Relaxed surfaces of TlBi11O6F24 (P1)

Miller indices refer to the conventional cell with roughly a = 7.1 Å, b = 7.2 Å, c = 12.4 Å, alpha = 98.5°, beta = 81.9°, gamma = 68.1°. A slab's termination, or an adsorbate's site, needn't be the most stable one. Unless it was free, the lattice is the bulk crystal's, which may come from another functional.

A (110) slab (22 Bi, 48 F, 12 O and 2 Tl atoms), relaxed in r2SCAN+rVV10 with the first 36 atoms held:
84
Lattice="8.0051 0 0 -3.1936 12.0228 0 0 0 25.888" pbc="T T F"
F 4.98 0.149 10.927
F 5.656 8.22 10.929
F 2.798 9.248 10.947
F 1.796 1.119 10.95
F 1.24 4.318 10.969
F 6.175 5.15 10.96
Bi 7.12 2.901 11.324
Bi 3.349 3.169 11.343
Bi 3.517 6.934 11.31
Bi -0.269 7.171 11.328
Bi -0.448 10.952 11.316
Tl 3.87 11.204 11.289
F 7.114 0.98 12.69
F 5.283 3.013 12.727
F 3.441 5.004 12.714
F 1.691 7.11 12.72
F -0.249 9.012 12.734
F -2.381 10.854 12.675
F 3.313 0.737 13.194
F 2.339 10.821 13.154
F 1.553 2.863 13.265
F -0.396 4.763 13.274
F 5.906 6.86 13.258
F 3.983 8.672 13.287
Bi 5.237 0.667 14.62
Bi -2.122 8.716 14.612
Bi 2.125 8.873 14.623
Bi 1.489 0.893 14.656
Bi 1.555 4.679 14.669
Bi 5.801 4.934 14.664
F -0.81 10.796 14.888
F 6.646 2.719 15.041
F 3.648 3.629 15.039
F 3.104 6.721 15.037
F 0.063 7.545 15.003
F 4.131 11.67 15.088
F 7.221 0.929 7.356
F 5.351 2.901 7.409
F 3.537 4.923 7.42
F 1.655 6.919 7.4
F -0.084 9.042 7.404
F -2.179 10.848 7.401
Bi 1.049 0.639 8.681
Bi 5.449 0.968 8.689
Bi 5.426 4.651 8.718
Bi 1.773 5.023 8.726
Bi 1.753 8.698 8.68
Bi -1.902 8.98 8.698
F 3.082 10.829 8.891
F 3.975 7.603 9.032
F 2.572 2.779 9.08
F -0.429 3.63 9.069
F -0.917 6.757 9.072
F 0.018 11.641 9.109
O 7.258 1.03 9.979
O 3.588 5.005 10.042
O -2.294 10.814 10.019
O 5.249 2.849 10.052
O 1.654 6.927 10.062
O -0.061 9.056 10.054
O 3.317 1.064 15.857
O 1.81 10.807 15.86
O 1.278 2.815 15.965
O -0.363 4.988 15.961
O 5.719 6.93 15.973
O 4.005 9.052 15.969
F 5.835 1.081 16.912
F 5.309 4.308 16.933
F 2.237 5.088 16.914
F 1.743 8.17 16.868
F -2.11 12.021 16.909
F -1.084 9.268 17.03
Tl -0.003 11.194 17.139
Bi 3.115 2.784 17.28
Bi -0.542 3.2 17.286
Bi -0.461 6.858 17.279
Bi 3.875 7.196 17.281
Bi 3.537 10.842 17.281
F 3.175 0.867 18.52
F 1.616 10.601 18.481
F 1.314 2.861 18.573
F -0.418 4.977 18.582
F 5.773 7.043 18.578
F 3.867 8.982 18.582

A (10-1) slab (33 Bi, 72 F, 18 O and 3 Tl atoms), relaxed in r2SCAN+rVV10 with the first 48 atoms held:
126
Lattice="7.1952 0 0 0.7787 15.1257 0 0 0 29.6426" pbc="T T F"
F 1.933 12.145 11.813
F 6.131 2.084 11.935
F 4.022 7.273 11.86
F 1.548 6.945 12.526
F 6.659 11.828 12.469
F 3.695 1.968 12.569
Bi 5.091 13.711 13.01
Bi 2.12 3.657 13.104
Bi 7.245 8.694 13.09
F 7.515 14.394 13.065
F 1.09 1.515 13.393
F 4.339 4.452 13.438
F 2.268 9.462 13.359
F 3.998 11.755 13.521
F 6.097 6.765 13.569
F 7.048 4.175 13.683
F 4.989 9.248 13.691
F 2.921 14.163 13.687
Bi 1.038 12.328 14.167
Bi 5.19 2.37 14.315
Bi 3.115 7.335 14.274
O 4.356 0.25 14.648
O 2.084 5.332 14.693
O 7.221 10.324 14.735
O 6.126 12.826 14.83
O 3.051 2.743 14.993
O 0.99 7.791 14.958
Bi 2.188 0.592 15.378
Bi 7.216 5.721 15.435
Bi 5.106 10.772 15.392
F 1.162 13.871 15.886
F 6.479 1.228 16.002
F 3.227 8.831 16.036
F 2.161 11.326 16.022
F 4.246 6.293 16.06
F 0.731 3.675 16.246
F 5.211 3.732 16.247
F 3.874 13.667 16.235
F 5.907 8.726 16.358
Bi 6.099 14.413 16.508
Tl 3.073 4.402 16.562
Bi 0.989 9.438 16.587
F 3.806 1.018 17.052
F 6.674 11.272 17.099
F 1.587 6.083 17.174
F 1.337 0.702 17.707
F 6.346 5.968 17.807
F 4.2 10.944 17.764
F 6.172 2.98 7.242
F 4.08 7.888 7.185
F 1.929 13.074 7.338
Bi 4.64 4.669 7.902
Bi 2.539 9.723 7.854
F 4.701 10.367 7.926
Bi 7.492 14.787 7.999
F 6.757 5.435 8.077
F 1.663 0.42 8.186
F 1.349 7.868 8.336
F 3.457 2.837 8.379
F 7.46 10.256 8.372
F 6.34 12.906 8.447
F 4.42 0.178 8.483
F 2.337 5.215 8.471
Bi 5.527 8.379 8.825
Bi 0.435 3.388 8.96
Bi 3.304 13.546 9.037
O 2.475 11.339 9.422
O 6.616 1.326 9.457
O 4.543 6.313 9.466
O 3.464 8.797 9.592
O 5.544 3.79 9.701
O 1.217 13.885 9.784
Bi 2.385 6.748 10.088
Bi 7.457 11.691 10.097
Bi 4.516 1.713 10.158
F 5.691 9.901 10.559
F 0.564 4.869 10.703
F 1.553 2.344 10.821
F 6.647 7.371 10.784
F 4.547 12.387 10.825
F 1.211 9.645 11.009
F 6.058 14.812 11.034
F 3.347 14.912 10.959
F 3.253 4.723 11.138
Tl 0.418 0.449 11.345
Bi 5.498 5.501 11.337
Bi 3.421 10.447 11.285
Bi 7 2.511 18.201
F 2.192 3.277 18.297
Bi 4.751 7.511 18.311
Bi 2.647 12.669 18.325
F 3.8 5.435 18.549
F 4.916 13.427 18.599
F 5.961 0.554 18.727
F 6.958 8.429 18.784
F 1.667 10.652 18.844
F 4.833 2.945 19.027
F 7.656 13.099 19.107
F 2.653 7.852 19.398
Bi 2.991 1.162 19.454
Bi 5.81 11.395 19.475
Bi 0.761 6.26 19.566
O 6.994 4.2 19.925
O 0.827 1.733 20.04
O 4.682 9.449 20.008
O 2.631 14.361 20.04
O 5.631 6.629 20.188
O 3.565 11.869 20.178
Bi 4.935 4.457 20.742
Bi 7.784 14.834 20.785
Bi 2.769 9.832 20.926
F 2.046 5.083 21.042
F 4.139 0.068 21.103
F 3.045 2.629 21.17
F 7.048 10.222 21.281
F 5.811 12.721 21.277
Tl 5.938 8.376 21.446
F 0.739 7.567 21.523
F 5.864 2.453 21.574
Bi 0.793 3.174 21.688
Bi 3.64 13.337 21.798
F 1.417 12.993 21.896
F 0.959 0.671 22.408
F 6.329 4.942 22.372
F 4.006 8.374 22.384
F 3.559 11.083 22.575

A (011) slab (33 Bi, 72 F, 18 O and 3 Tl atoms), relaxed in r2SCAN+rVV10 with the first 48 atoms held:
126
Lattice="7.1042 0 0 0.984 15.2481 0 0 0 29.9433" pbc="T T F"
F 5.239 8.419 11.815
F 7.228 3.376 11.903
F 2.94 13.648 12.187
F 3.279 6.905 12.515
F 1.106 11.893 12.493
F 5.211 1.923 12.636
Bi 1.396 9.68 13.101
Bi 6.379 14.829 13.129
Bi 3.42 4.594 13.151
F 3.467 10.811 13.304
F 0.369 0.673 13.429
F 5.545 5.611 13.417
F 3.256 0.246 13.64
F 1.264 5.192 13.626
F 6.275 10.25 13.563
F 7.294 7.69 13.739
F 2.18 2.655 13.782
F 5.026 12.907 13.818
Tl 2.623 12.766 14.24
Bi 6.663 2.702 14.329
Bi 4.699 7.726 14.263
O 2.571 8.506 14.742
O 7.628 13.56 14.662
O 4.542 3.437 14.876
O 1.4 10.936 14.94
O 3.473 5.95 14.958
O 5.473 0.864 15.052
Bi 6.402 11.769 15.411
Bi 3.312 1.629 15.498
Bi 1.35 6.725 15.469
F 2.812 14.406 15.787
F 5.782 6.781 16.049
F 4.786 9.305 16.047
F 3.755 11.838 15.99
F 0.711 1.727 16.087
F 6.742 4.221 16.191
F 2.438 3.806 16.39
F 7.613 8.753 16.364
F 5.645 13.803 16.364
Bi 7.717 14.865 16.522
Bi 2.603 9.866 16.571
Bi 4.56 4.825 16.665
F 0.82 12.525 17.078
F 2.809 7.482 17.166
F 4.642 2.505 17.45
F 2.808 0.75 17.756
F 5.965 11.01 17.778
F 0.792 6.029 17.9
F 0.617 2.826 7.257
F 6.643 7.905 7.251
F 3.466 13.059 7.36
Bi 6.102 5.634 7.865
F 1.216 5.751 7.906
Bi 0.747 0.552 7.972
F 3.988 6.621 8.049
Bi 3.696 10.836 7.956
F 5.674 11.796 7.999
F 2.793 1.375 8.059
F 5.671 1.1 8.405
F 4.609 3.83 8.514
F 1.539 11.24 8.491
F 2.226 8.724 8.61
F 7.534 13.835 8.578
Bi 1.934 3.659 8.893
Bi 4.921 13.845 9.017
Tl 7.145 8.734 9.164
O 4.917 9.453 9.377
O 6.966 4.336 9.518
O 2.817 14.575 9.61
O 0.749 1.819 9.711
O 6.019 6.832 9.653
O 3.768 12.007 9.772
Bi 3.759 7.612 10.035
Bi 5.655 2.629 10.137
Bi 1.514 12.802 10.228
F 2.105 5.183 10.722
F 7.204 10.317 10.652
F 6.081 12.852 10.729
F 3.093 2.648 10.755
F 4.043 0.066 10.884
F 1.141 7.735 10.853
F 4.928 4.715 11.116
F 2.959 9.689 11.079
F 7.841 14.897 11.153
Bi 4.96 10.725 11.329
Bi 1.883 0.736 11.411
Bi 7.064 5.685 11.388
Bi 0.931 3.755 18.372
Bi 6.073 8.748 18.402
Bi 4.034 13.793 18.361
F 6.137 14.926 18.547
F 3.063 4.781 18.656
F 1.11 9.741 18.652
F 1.853 14.425 18.816
F 5.958 4.453 18.889
F 3.941 9.375 18.878
F 2.833 11.85 19.111
F 6.715 1.808 19.159
F 4.837 6.818 19.168
Tl 4.33 1.607 19.507
Bi 2.322 6.815 19.638
Bi 7.421 11.838 19.582
O 2.189 2.391 19.937
O 5.216 12.595 20.024
O 7.218 7.536 20.099
O 6.162 10.029 20.245
O 4.07 15.018 20.2
O 1.097 4.942 20.314
Bi 0.959 0.697 20.752
Bi 4.026 10.874 20.846
F 4.445 3.303 20.946
Bi 6.032 5.821 20.87
F 5.422 0.662 21.224
F 7.394 13.477 21.237
F 3.426 5.767 21.305
F 1.362 10.86 21.279
F 2.287 8.392 21.355
Bi 2.307 3.677 21.696
F 0.29 2.698 21.766
F 5.221 7.87 21.759
F 3.24 12.858 21.754
Bi 5.235 13.945 21.761
Bi 7.242 8.853 21.852
F 2.431 1.272 22.358
F 7.395 6.561 22.534
F 5.44 11.53 22.451
